Relaxed crystal structures

Zr2Ru3Sb2 (R3m), relaxed in r2SCAN+rVV10:
{"group": "R3m", "cell": {"a": 4.494, "c": 21.904}, "sites": [["Zr", "3a", 0, 0, 0], ["Zr", "3a", 0, 0, 0.508], ["Ru", "3a", 0, 0, 0.1263], ["Ru", "3a", 0, 0, 0.6324], ["Ru", "3a", 0, 0, 0.3807], ["Sb", "3a", 0, 0, 0.2512], ["Sb", "3a", 0, 0, 0.7592]]}

ZrPdAu (I4mm), relaxed in r2SCAN+rVV10:
{"group": "I4mm", "cell": {"a": 3.507, "c": 8.648}, "sites": [["Zr", "2a", 0, 0, 0], ["Pd", "2a", 0, 0, 0.3393], ["Au", "2a", 0, 0, 0.6682]]}

ZrPtAu (I4mm), relaxed in r2SCAN+rVV10:
{"group": "I4mm", "cell": {"a": 3.513, "c": 8.686}, "sites": [["Zr", "2a", 0, 0, 0], ["Pt", "2a", 0, 0, 0.3463], ["Au", "2a", 0, 0, 0.6726]]}

ZrPdPt (I4mm), relaxed in r2SCAN+rVV10:
{"group": "I4mm", "cell": {"a": 3.452, "c": 8.643}, "sites": [["Zr", "2a", 0, 0, 0], ["Pd", "2a", 0, 0, 0.3326], ["Pt", "2a", 0, 0, 0.6565]]}

ZrAuGa (P-6m2), relaxed in r2SCAN+rVV10:
{"group": "P-6m2", "cell": {"a": 4.331, "c": 6.771}, "sites": [["Zr", "1a", 0, 0, 0], ["Zr", "1b", 0, 0, 0.5], ["Au", "2h", "1/3", "2/3", 0.2119], ["Ga", "2i", "2/3", "1/3", 0.2885]]}

ZrPdAu (P4/mmm), relaxed in r2SCAN+rVV10:
{"group": "P4/mmm", "cell": {"a": 3.503, "c": 8.667}, "sites": [["Zr", "1a", 0, 0, 0], ["Zr", "1d", 0.5, 0.5, 0.5], ["Pd", "2h", 0.5, 0.5, 0.1636], ["Au", "2g", 0, 0, 0.3316]]}

ZrPdAg (I4mm), relaxed in r2SCAN:
{"group": "I4mm", "cell": {"a": 3.508, "c": 8.766}, "sites": [["Zr", "2a", 0, 0, 0], ["Pd", "2a", 0, 0, 0.3459], ["Ag", "2a", 0, 0, 0.6756]]}

ZrPtAu (Cmcm), relaxed in r2SCAN+rVV10:
{"group": "Cmcm", "cell": {"a": 4.959, "b": 8.693, "c": 4.971}, "sites": [["Zr", "4c", 0, 0.2575, 0.25], ["Pt", "4c", 0, 0.5968, 0.25], ["Au", "4c", 0, 0.9237, 0.25]]}

ZrPdAu (Cmcm), relaxed in r2SCAN:
{"group": "Cmcm", "cell": {"a": 4.977, "b": 8.687, "c": 4.975}, "sites": [["Zr", "4c", 0, 0.2534, 0.25], ["Pd", "4c", 0, 0.5898, 0.25], ["Au", "4c", 0, 0.9174, 0.25]]}

ZrPdAu (Fdd2), relaxed in r2SCAN+rVV10:
{"group": "Fdd2", "cell": {"a": 4.991, "b": 9.98, "c": 8.574}, "sites": [["Zr", "8a", 0, 0, 0], ["Pd", "8a", 0, 0, 0.3333], ["Au", "8a", 0, 0, 0.6658]]}

ZrAgAu (I4mm), relaxed in r2SCAN:
{"group": "I4mm", "cell": {"a": 3.561, "c": 8.893}, "sites": [["Zr", "2a", 0, 0, 0], ["Ag", "2a", 0, 0, 0.3264], ["Au", "2a", 0, 0, 0.666]]}

ZrAgAu (Cmcm), relaxed in r2SCAN+rVV10:
{"group": "Cmcm", "cell": {"a": 5.009, "b": 8.856, "c": 5.031}, "sites": [["Zr", "4c", 0, 0.258, 0.25], ["Au", "4c", 0, 0.5873, 0.25], ["Ag", "4c", 0, 0.9272, 0.25]]}
